Relaxed structures: P6/mmm YSi2(10-11) on P4/nmm BaZrN2(001)

4 cells of YSi2(10-11) on 5 of BaZrN2(001), with [1-210] along [100]; the film is strained by +2.4% and −2.0% in the plane and −0.2% along its normal. The learned potential PET-MAD placed the film on the substrate, for up to three pairs of terminations. DFT then relaxed up to 6 Å on each side of the interface, with the rest of the substrate held and the rest of the film rigid, and the same atoms of each slab alone.

The interface (30 Ba, 60 N, 40 Si, 20 Y and 30 Zr atoms), relaxed in r2SCAN+rVV10:
180
Lattice="4.1627 0 0 0 20.8133 0 0 0 51.2" pbc="T T F"
Ba 0.007 2.078 6.857
Ba 0.007 6.241 6.857
Ba 0.007 10.404 6.857
Ba 0.007 14.566 6.857
Ba 0.007 18.729 6.857
N 2.077 4.157 7.206
N 2.077 8.32 7.206
N 2.077 12.483 7.206
N 2.077 16.645 7.206
N 2.077 20.808 7.206
Zr 2.082 -0.002 9.182
Zr 2.082 4.161 9.182
Zr 2.082 8.323 9.182
Zr 2.082 12.486 9.182
Zr 2.082 16.649 9.182
N 2.081 2.079 9.918
N 0.002 4.159 9.916
N 2.081 6.242 9.918
N 0.002 8.322 9.916
N 2.081 10.404 9.918
N 0.002 12.485 9.916
N 2.081 14.567 9.918
N 0.002 16.647 9.916
N 2.081 18.73 9.918
N 0.002 20.81 9.916
Zr 0 2.081 10.639
Zr 0 6.244 10.639
Zr 0 10.406 10.639
Zr 0 14.569 10.639
Zr 0 18.732 10.639
N 0 2.081 12.628
N 0 6.244 12.628
N 0 10.407 12.628
N 0 14.569 12.628
N 0 18.732 12.628
Ba 2.081 0 12.811
Ba 2.081 4.163 12.811
Ba 2.081 8.325 12.811
Ba 2.081 12.488 12.811
Ba 2.081 16.651 12.811
Ba 0 2.081 15.356
Ba 0 6.244 15.356
Ba 0 10.407 15.356
Ba 0 14.569 15.356
Ba 0 18.732 15.356
N 2.081 0 15.539
N 2.081 4.163 15.539
N 2.081 8.325 15.539
N 2.081 12.488 15.539
N 2.081 16.651 15.539
Zr 2.081 0 17.53
Zr 2.081 4.163 17.53
Zr 2.081 8.325 17.53
Zr 2.081 12.488 17.53
Zr 2.081 16.651 17.53
N 0 0 18.264
N 2.081 2.081 18.264
N 0 4.163 18.264
N 2.081 6.244 18.264
N 0 8.325 18.264
N 2.081 10.407 18.264
N 0 12.488 18.264
N 2.081 14.569 18.264
N 0 16.651 18.264
N 2.081 18.732 18.264
Zr 0 2.081 18.998
Zr 0 6.244 18.998
Zr 0 10.407 18.998
Zr 0 14.569 18.998
Zr 0 18.732 18.998
N 0 2.081 20.99
N 0 6.244 20.99
N 0 10.407 20.99
N 0 14.569 20.99
N 0 18.732 20.99
Ba 2.081 0 21.173
Ba 2.081 4.163 21.173
Ba 2.081 8.325 21.173
Ba 2.081 12.488 21.173
Ba 2.081 16.651 21.173
Ba 0 2.081 23.718
Ba 0 6.244 23.718
Ba 0 10.407 23.718
Ba 0 14.569 23.718
Ba 0 18.732 23.718
N 2.081 0 23.9
N 2.081 4.163 23.9
N 2.081 8.325 23.9
N 2.081 12.488 23.9
N 2.081 16.651 23.9
Zr 2.08 4.167 25.888
Zr 2.079 8.338 25.892
Zr 2.083 12.49 25.906
Zr 2.08 16.645 25.913
Zr 2.086 20.811 25.901
N 0.007 0.004 26.617
N 2.077 2.084 26.604
N 0.002 4.171 26.589
N 2.081 6.248 26.582
N 4.154 8.339 26.582
N 2.085 10.411 26.603
N 0.007 12.486 26.614
N 2.075 14.567 26.626
N 2.092 18.731 26.619
N 4.157 16.645 26.651
Zr 4.149 2.1 27.342
Zr 0.001 6.263 27.318
Zr 0.011 10.402 27.362
Zr 4.14 14.548 27.398
Zr 0.029 18.74 27.383
N 4.159 2.142 29.309
N 4.132 6.233 29.279
N 0.057 10.328 29.332
N 4.059 14.481 29.373
N 0.096 18.746 29.354
Ba 1.949 4.25 29.608
Ba 1.97 0.134 29.694
Ba 2.339 16.716 29.729
Ba 2.418 8.318 29.786
Ba 1.75 12.48 29.836
Si 3.383 10.831 32.644
Si 1.317 5.698 32.722
Si 3.39 0.397 32.847
Si 1.275 16.009 32.863
Y 3.424 3.501 33.472
Y 1.287 8.725 33.54
Y 3.401 13.896 33.456
Y 1.245 19.082 33.456
Si 1.324 1.382 33.557
Si 3.387 6.571 33.605
Si 1.309 11.739 33.586
Si 3.348 16.968 33.597
Si 1.317 2.704 35.517
Si 3.385 7.909 35.539
Si 1.3 13.098 35.518
Si 3.363 18.302 35.54
Y 3.37 0.504 35.944
Y 1.326 5.705 35.949
Y 3.377 10.917 35.947
Y 1.295 16.112 35.956
Si 3.399 3.47 36.316
Si 1.303 8.66 36.343
Si 3.378 13.878 36.311
Si 1.286 19.087 36.309
Si 3.384 4.962 38.087
Si 1.302 10.165 38.087
Si 3.384 15.368 38.087
Si 1.302 20.572 38.087
Y 1.303 2.733 38.515
Y 3.384 7.936 38.515
Y 1.303 13.14 38.515
Y 3.384 18.343 38.515
Si 3.386 0.509 38.942
Si 1.305 5.712 38.942
Si 3.386 10.916 38.942
Si 1.305 16.119 38.942
Si 3.385 2.061 40.699
Si 1.304 7.264 40.699
Si 3.385 12.467 40.699
Si 1.304 17.671 40.699
Y 3.382 5.017 41.114
Y 1.301 10.22 41.114
Y 3.382 15.424 41.114
Y 1.301 20.627 41.114
Si 1.305 2.827 41.523
Si 3.386 8.031 41.523
Si 1.305 13.234 41.523
Si 3.386 18.437 41.523
Si 1.305 4.211 43.459
Si 3.387 9.414 43.459
Si 1.305 14.617 43.459
Si 3.387 19.821 43.459
Y 3.382 2 43.605
Y 1.301 7.203 43.605
Y 3.382 12.407 43.605
Y 1.301 17.61 43.605
Si 3.387 5.035 44.302
Si 1.306 10.238 44.302
Si 3.387 15.441 44.302
Si 1.306 20.645 44.302

The strained slab of P6/mmm YSi2(10-11) alone (40 Si and 20 Y atoms), relaxed in r2SCAN+rVV10:
60
Lattice="4.1627 0 0 0 20.8133 0 0 0 25.6" pbc="T T F"
Si 3.38 0.496 7.036
Si 1.299 5.7 7.036
Si 3.381 10.903 7.036
Si 1.299 16.106 7.036
Y 3.38 3.552 7.759
Y 1.299 8.755 7.759
Y 3.38 13.959 7.759
Y 1.299 19.162 7.759
Si 1.299 1.409 7.872
Si 3.381 6.613 7.872
Si 1.299 11.816 7.872
Si 3.381 17.019 7.872
Si 1.3 2.762 9.805
Si 3.381 7.966 9.805
Si 1.3 13.169 9.805
Si 3.381 18.372 9.805
Y 3.382 0.563 10.235
Y 1.3 5.766 10.235
Y 3.382 10.97 10.235
Y 1.3 16.173 10.235
Si 3.381 3.526 10.6
Si 1.3 8.73 10.6
Si 3.382 13.933 10.6
Si 1.3 19.136 10.6
Si 3.383 5.026 12.367
Si 1.302 10.229 12.367
Si 3.383 15.433 12.367
Si 1.302 20.636 12.367
Y 1.302 2.798 12.796
Y 3.384 8.001 12.796
Y 1.302 13.204 12.796
Y 3.384 18.408 12.796
Si 3.385 0.574 13.222
Si 1.304 5.777 13.222
Si 3.385 10.98 13.222
Si 1.304 16.183 13.222
Si 3.385 2.125 14.979
Si 1.303 7.328 14.979
Si 3.385 12.532 14.979
Si 1.303 17.735 14.979
Y 3.382 5.081 15.394
Y 1.301 10.285 15.394
Y 3.382 15.488 15.394
Y 1.301 20.691 15.394
Si 1.304 2.892 15.803
Si 3.385 8.095 15.803
Si 1.304 13.298 15.803
Si 3.385 18.502 15.803
Si 1.305 4.275 17.739
Si 3.386 9.479 17.739
Si 1.305 14.682 17.739
Si 3.386 19.885 17.739
Y 3.382 2.064 17.885
Y 1.3 7.268 17.885
Y 3.382 12.471 17.885
Y 1.3 17.674 17.885
Si 3.387 5.099 18.582
Si 1.306 10.303 18.582
Si 3.387 15.506 18.582
Si 1.306 20.709 18.582
